Relaxed surfaces of Mo (Im-3m)

Miller indices refer to the conventional cell with roughly a = 3.1 Å. A slab's termination, or an adsorbate's site, needn't be the most stable one. Unless it was free, the lattice is the bulk crystal's, which may come from another functional.

A (100) slab (Mo6), relaxed in r2SCAN:
6
Lattice="3.1509 0 0 0 3.1509 0 0 0 22.4573" pbc="T T F"
Mo 0 0 7.458
Mo 1.575 1.575 8.819
Mo 0 0 10.48
Mo 1.575 1.575 11.978
Mo 0 0 13.638
Mo 1.575 1.575 15

A (100) slab with H2O added as an adsorbate (H2Mo24O), relaxed in r2SCAN with the first 12 atoms held:
27
Lattice="6.3018 0 0 0 6.3018 0 0 0 22.4573" pbc="T T F"
Mo 0 0 6.208
Mo 3.151 0 6.208
Mo 0 3.151 6.208
Mo 3.151 3.151 6.208
Mo 1.575 1.575 7.569
Mo 4.726 1.575 7.569
Mo 1.575 4.726 7.569
Mo 4.726 4.726 7.569
Mo 0 0 9.23
Mo 3.151 0 9.23
Mo 0 3.151 9.23
Mo 3.151 3.151 9.23
Mo 1.581 1.583 10.745
Mo 4.723 1.575 10.74
Mo 1.576 4.726 10.742
Mo 4.727 4.731 10.735
Mo 0.002 0.006 12.371
Mo 6.288 3.14 12.361
Mo 3.163 3.157 12.37
Mo 3.138 6.297 12.38
Mo 4.575 1.418 13.784
Mo 1.697 1.742 13.836
Mo 1.423 4.522 13.79
Mo 4.883 4.896 13.796
H 0.808 0.567 16.026
O 1.586 1.157 16.05
H 2.346 0.566 16.184

A (100) slab with H2O added as an adsorbate (H2Mo24O), relaxed in r2SCAN with the first 12 atoms held:
27
Lattice="6.3018 0 0 0 6.3018 0 0 0 22.4573" pbc="T T F"
Mo 0 0 6.208
Mo 3.151 0 6.208
Mo 0 3.151 6.208
Mo 3.151 3.151 6.208
Mo 1.575 1.575 7.569
Mo 4.726 1.575 7.569
Mo 1.575 4.726 7.569
Mo 4.726 4.726 7.569
Mo 0 0 9.23
Mo 3.151 0 9.23
Mo 0 3.151 9.23
Mo 3.151 3.151 9.23
Mo 1.574 1.574 10.74
Mo 4.724 1.579 10.739
Mo 1.574 4.728 10.74
Mo 4.724 4.723 10.739
Mo 3.154 0 12.369
Mo 6.296 0 12.368
Mo 0.009 3.151 12.377
Mo 3.139 3.151 12.377
Mo 1.571 1.364 13.805
Mo 4.732 1.774 13.79
Mo 4.732 4.528 13.79
Mo 1.571 4.937 13.805
O 1.972 0 16.16
H 2.586 0.757 16.181
H 2.586 5.545 16.181

A (100) slab with NH3 added as an adsorbate (H3Mo24N), relaxed in r2SCAN with the first 12 atoms held:
28
Lattice="6.3018 0 0 0 6.3018 0 0 0 22.4573" pbc="T T F"
Mo 0 0 6.208
Mo 3.151 0 6.208
Mo 0 3.151 6.208
Mo 3.151 3.151 6.208
Mo 1.575 1.575 7.569
Mo 4.726 1.575 7.569
Mo 1.575 4.726 7.569
Mo 4.726 4.726 7.569
Mo 0 0 9.23
Mo 3.151 0 9.23
Mo 0 3.151 9.23
Mo 3.151 3.151 9.23
Mo 1.582 1.582 10.741
Mo 4.725 1.577 10.742
Mo 1.577 4.725 10.742
Mo 4.73 4.73 10.738
Mo 0.009 0.01 12.361
Mo 6.299 3.14 12.372
Mo 3.163 3.164 12.381
Mo 3.139 6.299 12.371
Mo 4.568 1.406 13.788
Mo 1.408 4.568 13.788
Mo 4.899 4.901 13.799
Mo 1.734 1.737 13.854
N 1.662 1.687 16.135
H 0.72 1.923 16.436
H 1.87 0.744 16.452
H 2.314 2.329 16.573

A (100) slab with NH3 added as an adsorbate (H3Mo24N), relaxed in r2SCAN with the first 12 atoms held:
28
Lattice="6.3018 0 0 0 6.3018 0 0 0 22.4573" pbc="T T F"
Mo 0 0 6.208
Mo 3.151 0 6.208
Mo 0 3.151 6.208
Mo 3.151 3.151 6.208
Mo 1.575 1.575 7.569
Mo 4.726 1.575 7.569
Mo 1.575 4.726 7.569
Mo 4.726 4.726 7.569
Mo 0 0 9.23
Mo 3.151 0 9.23
Mo 0 3.151 9.23
Mo 3.151 3.151 9.23
Mo 1.575 1.576 10.741
Mo 4.726 1.579 10.742
Mo 1.575 4.726 10.741
Mo 4.726 4.723 10.742
Mo 3.156 0 12.367
Mo 6.301 0 12.367
Mo 0.013 3.151 12.373
Mo 3.137 3.151 12.373
Mo 1.578 1.343 13.82
Mo 4.729 1.796 13.798
Mo 4.729 4.506 13.798
Mo 1.578 4.958 13.82
N 1.682 0 15.988
H 2.23 0.812 16.275
H 2.23 5.49 16.275
H 0.804 0 16.493

A (100) slab (Mo24), relaxed in r2SCAN with the first 12 atoms held:
24
Lattice="6.3018 0 0 0 6.3018 0 0 0 22.4573" pbc="T T F"
Mo 0 0 6.208
Mo 3.151 0 6.208
Mo 0 3.151 6.208
Mo 3.151 3.151 6.208
Mo 1.575 1.575 7.569
Mo 4.726 1.575 7.569
Mo 1.575 4.726 7.569
Mo 4.726 4.726 7.569
Mo 0 0 9.23
Mo 3.151 0 9.23
Mo 0 3.151 9.23
Mo 3.151 3.151 9.23
Mo 1.579 1.58 10.738
Mo 4.724 1.574 10.738
Mo 1.573 4.724 10.738
Mo 4.73 4.731 10.739
Mo 0.008 0.008 12.37
Mo 6.296 3.146 12.371
Mo 3.158 3.159 12.371
Mo 3.145 6.296 12.371
Mo 4.574 1.422 13.789
Mo 1.73 1.731 13.789
Mo 1.422 4.574 13.789
Mo 4.882 4.883 13.79
